Relaxed surfaces of RhTi4Se8 (P-3m1)

Miller indices refer to the conventional cell with roughly a = 7.1 Å, c = 5.9 Å. A slab's termination, or an adsorbate's site, needn't be the most stable one. Unless it was free, the lattice is the bulk crystal's, which may come from another functional.

A (0001) slab (4 Rh, 32 Se and 16 Ti atoms), relaxed in RPBE:
52
Lattice="7.2165 0 0 0 12.4993 0 0 0 27.1161" pbc="T T F"
Rh 0 0.041 8.046
Se 0 2.352 8.788
Se 1.946 11.305 8.794
Se 5.271 11.305 8.794
Se 1.816 5.29 8.929
Se 5.401 5.29 8.929
Se 3.608 8.27 8.917
Se 0 8.332 8.994
Se 3.608 2.091 9.075
Ti 1.748 3.243 10.436
Ti 5.468 3.243 10.436
Ti 3.608 12.369 10.438
Ti 0 12.483 10.421
Ti 0 6.262 10.495
Ti 3.608 6.256 10.526
Ti 1.863 9.332 10.474
Ti 5.354 9.332 10.474
Se 1.784 1.032 11.936
Se 5.432 1.032 11.936
Se 0 4.177 12.03
Se 0 10.428 11.974
Se 3.608 10.408 12.019
Se 3.608 4.17 12.05
Se 1.793 7.304 12.084
Se 5.423 7.304 12.084
Rh 0 0.01 13.557
Rh 3.608 6.239 13.559
Se 1.815 11.445 15.033
Se 5.401 11.445 15.033
Se 0 2.079 15.066
Se 3.608 2.073 15.086
Se 0 8.341 15.097
Se 3.608 8.321 15.142
Se 1.824 5.218 15.18
Se 5.392 5.218 15.18
Ti 1.745 9.417 16.642
Ti 5.471 9.417 16.642
Ti 0 12.493 16.59
Ti 3.608 12.487 16.621
Ti 1.86 3.007 16.68
Ti 5.356 3.007 16.68
Ti 3.608 6.266 16.695
Ti 0 6.38 16.678
Se 0 4.159 18.041
Se 3.608 10.417 18.122
Se 1.793 0.959 18.187
Se 5.424 0.959 18.187
Se 0 10.479 18.199
Se 3.608 3.898 18.328
Se 1.663 7.443 18.322
Se 5.554 7.443 18.322
Rh 3.608 6.209 19.07

A (0001) slab with H added as an adsorbate (1 H, 4 Rh, 32 Se and 16 Ti atoms), relaxed in RPBE with the first 35 atoms held:
53
Lattice="7.2165 0 0 0 12.4993 0 0 0 27.1161" pbc="T T F"
Rh 0 0.041 6.796
Se 0 2.352 7.538
Se 1.946 11.305 7.544
Se 5.271 11.305 7.544
Se 1.816 5.29 7.679
Se 5.401 5.29 7.679
Se 0 8.332 7.744
Se 3.608 8.27 7.667
Se 3.608 2.091 7.825
Ti 1.748 3.243 9.186
Ti 5.468 3.243 9.186
Ti 0 6.262 9.245
Ti 1.863 9.332 9.224
Ti 5.354 9.332 9.224
Ti 3.608 12.369 9.188
Ti 0 12.483 9.171
Ti 3.608 6.256 9.276
Se 1.784 1.032 10.686
Se 5.432 1.032 10.686
Se 0 10.428 10.724
Se 0 4.177 10.78
Se 3.608 4.17 10.8
Se 1.793 7.304 10.834
Se 5.423 7.304 10.834
Se 3.608 10.408 10.769
Rh 0 0.01 12.307
Rh 3.608 6.239 12.309
Se 0 2.079 13.816
Se 3.608 2.073 13.836
Se 0 8.341 13.847
Se 1.815 11.445 13.783
Se 5.401 11.445 13.783
Se 1.824 5.218 13.93
Se 5.392 5.218 13.93
Se 3.608 8.321 13.892
Ti 0.007 12.496 15.344
Ti 3.616 0.01 15.374
Ti 1.883 3.023 15.427
Ti 5.427 3.037 15.407
Ti 0.003 6.36 15.417
Ti 1.744 9.42 15.377
Ti 5.455 9.427 15.389
Ti 3.604 6.255 15.493
Se 0.026 4.167 16.828
Se 1.799 0.971 16.935
Se 5.433 0.984 16.931
Se 3.605 10.428 16.869
Se 7.204 10.468 16.943
Se 1.649 7.438 17.047
Se 5.446 7.371 17.034
Se 3.634 3.939 17.05
Rh 3.442 6.148 18.029
H 2.237 5.434 18.746

A (0001) slab with H added as an adsorbate (1 H, 4 Rh, 32 Se and 16 Ti atoms), relaxed in RPBE with the first 35 atoms held:
53
Lattice="7.2165 0 0 0 12.4993 0 0 0 27.1161" pbc="T T F"
Rh 0 0.041 6.796
Se 0 2.352 7.538
Se 1.946 11.305 7.544
Se 5.271 11.305 7.544
Se 1.816 5.29 7.679
Se 5.401 5.29 7.679
Se 0 8.332 7.744
Se 3.608 8.27 7.667
Se 3.608 2.091 7.825
Ti 1.748 3.243 9.186
Ti 5.468 3.243 9.186
Ti 0 6.262 9.245
Ti 1.863 9.332 9.224
Ti 5.354 9.332 9.224
Ti 3.608 12.369 9.188
Ti 0 12.483 9.171
Ti 3.608 6.256 9.276
Se 1.784 1.032 10.686
Se 5.432 1.032 10.686
Se 0 10.428 10.724
Se 0 4.177 10.78
Se 3.608 4.17 10.8
Se 1.793 7.304 10.834
Se 5.423 7.304 10.834
Se 3.608 10.408 10.769
Rh 0 0.01 12.307
Rh 3.608 6.239 12.309
Se 0 2.079 13.816
Se 3.608 2.073 13.836
Se 0 8.341 13.847
Se 1.815 11.445 13.783
Se 5.401 11.445 13.783
Se 1.824 5.218 13.93
Se 5.392 5.218 13.93
Se 3.608 8.321 13.892
Ti 7.161 0.002 15.298
Ti 0.201 6.38 15.321
Ti 3.671 0.089 15.367
Ti 1.84 3 15.428
Ti 3.372 6.365 15.415
Ti 1.706 9.45 15.39
Ti 5.339 3.193 15.487
Ti 5.486 9.05 15.716
Rh 5.418 6.044 16.528
Se 3.592 10.446 16.806
Se 1.796 1.005 16.923
Se 5.427 0.994 16.934
Se 0.025 4.12 16.954
Se 1.765 7.334 17.038
Se 0.032 10.483 16.961
Se 3.561 4.123 17.058
Se 5.319 7.873 18.135
H 6.754 7.868 18.551
